Relaxed point defects in Na5H7Se4O18 (P-1)

Each is one defect in a periodic cell, named by the atoms that it adds and removes. Nearby atoms may have rearranged, and its site needn't be the most stable one. Unless it was free, the lattice is the bulk crystal's, which may come from another functional.

One O vacancy (H21Na15O53Se12), relaxed in r2SCAN:
101
Lattice="-7.2444 7.1433 0.002 -4.4235 2.4762 -9.4273 -14.9845 -4.6485 -9.4064" pbc="T T T"
O -18.039 -1.867 -16.928
Na -22.567 2.639 -16.929
O -22.593 5.014 -16.563
O -16.55 0.275 -16.226
Se -19.525 1.651 -15.565
H -16.465 0.059 -15.23
O -20.772 2.632 -15.057
Na -20.739 5.114 -15.04
O -18.089 2.592 -14.947
O -13.493 0.309 -14.584
O -19.473 0.334 -14.547
H -18.434 3.404 -14.477
O -16.294 -0.059 -13.698
O -18.908 4.732 -13.571
O -17.644 -2.379 -13.509
Na -16.315 2.243 -13.172
O -14.988 -2.392 -13.144
H -19.455 0.267 -13.076
Na -22.158 2.26 -13.127
O -16.251 4.715 -13.138
H -13.497 0.179 -13.026
Se -16.348 -1.501 -12.92
Se -17.636 5.584 -12.937
O -19.451 0.007 -12.066
O -13.502 -0.085 -12.041
O -14.802 7.122 -12.004
O -17.914 2.177 -11.459
O -8.665 2.384 -11.484
O -20.615 2.325 -11.362
O -14.604 2.297 -11.443
Na -20.126 4.653 -11.407
O -16.663 -1.266 -11.322
O -11.911 1.97 -11.254
O -17.977 5.806 -11.343
O -12.084 5.818 -11.299
Na -14.295 4.718 -11.221
Se -19.294 1.404 -11.061
Se -13.376 1.308 -11.02
Se -7.403 1.434 -11.05
H -15.407 -1.867 -10.347
H -16.796 5.191 -10.254
H -10.88 5.125 -10.189
O -14.621 -2.193 -9.853
H -10.597 -0.132 -9.924
H -16.56 -0.029 -9.89
H -11.897 7.118 -9.919
O -16.046 4.796 -9.76
O -10.077 4.781 -9.755
O -19.263 0.783 -9.569
H -14.232 -1.397 -9.471
O -13.57 0.635 -9.54
O -7.521 0.855 -9.55
Na -15.158 -4.405 -9.426
Na -10.481 2.568 -9.378
Na -16.757 2.693 -9.359
O -13.111 3.98 -9.252
O -7.094 3.938 -9.236
O -19.068 3.968 -9.218
O -10.531 0.309 -9.06
O -16.339 0.433 -9.062
H -15.368 0.518 -9.087
O -11.826 7.578 -9.068
H -10.016 5.247 -8.904
H -15.983 5.264 -8.91
H -9.691 0.02 -8.658
H -10.965 7.325 -8.695
Se -12.146 -3.682 -7.719
Se -7.421 3.444 -7.732
Se -13.373 3.453 -7.749
Na -6.364 0.108 -7.562
O -14.846 2.807 -7.496
O -8.93 2.892 -7.481
O -9.89 6.367 -7.474
O -8.602 -0.814 -7.446
Na -12.117 0.166 -7.401
O -12.147 2.49 -7.241
O -6.263 2.46 -7.133
O -13.225 4.899 -6.795
O -7.253 4.931 -6.822
Se -8.991 -0.69 -5.861
Se -10.349 6.441 -5.916
H -13.203 4.668 -5.799
H -7.261 4.713 -5.841
O -10.384 0.165 -5.654
O -11.714 7.298 -5.656
Na -10.433 2.666 -5.637
Na -4.471 2.673 -5.603
O -10.327 4.985 -5.191
O -9.061 7.329 -5.184
O -7.751 0.169 -5.143
H -9.435 8.206 -4.733
H -8.217 1.35 -4.528
O -13.108 4.567 -4.266
O -7.285 4.574 -4.237
O -8.586 2.241 -4.071
Na -5.952 -0.311 -3.674
O -5.93 2.246 -3.678
H -10.384 4.874 -3.551
Se -7.26 3.157 -3.44
O -8.787 6.774 -1.983
Na -3.866 2.307 -1.812
